Relaxed crystal structures

LiMgSCl (P4/nmm), relaxed in r2SCAN:
{"group": "P4/nmm", "origin": 2, "cell": {"a": 3.648, "c": 10.389}, "sites": [["Mg", "2c", 0.25, 0.25, 0.1202], ["Cl", "2c", 0.25, 0.25, 0.3779], ["Li", "2c", 0.25, 0.25, 0.6298], ["S", "2c", 0.25, 0.25, 0.8719]]}

Mg2PCl (R-3m), relaxed in r2SCAN:
{"group": "R-3m", "cell": {"a": 3.876, "c": 18.703}, "sites": [["Mg", "6c", 0, 0, 0.2689], ["P", "3a", 0, 0, 0], ["Cl", "3b", 0, 0, 0.5]]}

LiMgSCl (P4/mmm), relaxed in r2SCAN:
{"group": "P4/mmm", "cell": {"a": 3.625, "c": 5.253}, "sites": [["Mg", "1a", 0, 0, 0], ["Cl", "1b", 0, 0, 0.5], ["S", "1c", 0.5, 0.5, 0], ["Li", "1d", 0.5, 0.5, 0.5]]}

LiMgSBr (P4/nmm), relaxed in r2SCAN:
{"group": "P4/nmm", "origin": 2, "cell": {"a": 3.71, "c": 11.067}, "sites": [["Mg", "2c", 0.25, 0.25, 0.1122], ["Br", "2c", 0.25, 0.25, 0.3678], ["Li", "2c", 0.25, 0.25, 0.6562], ["S", "2c", 0.25, 0.25, 0.881]]}

LiCaSBr (P4/nmm), relaxed in r2SCAN:
{"group": "P4/nmm", "origin": 2, "cell": {"a": 3.984, "c": 11.201}, "sites": [["Ca", "2c", 0.25, 0.25, 0.1234], ["Br", "2c", 0.25, 0.25, 0.3842], ["Li", "2c", 0.25, 0.25, 0.6417], ["S", "2c", 0.25, 0.25, 0.8698]]}

LiMg3S3Cl (P4/mmm), relaxed in r2SCAN:
{"group": "P4/mmm", "cell": {"a": 3.661, "c": 10.44}, "sites": [["Li", "1a", 0, 0, 0], ["Cl", "1c", 0.5, 0.5, 0], ["S", "2g", 0, 0, 0.2478], ["Mg", "2h", 0.5, 0.5, 0.2545], ["Mg", "1b", 0, 0, 0.5], ["S", "1d", 0.5, 0.5, 0.5]]}
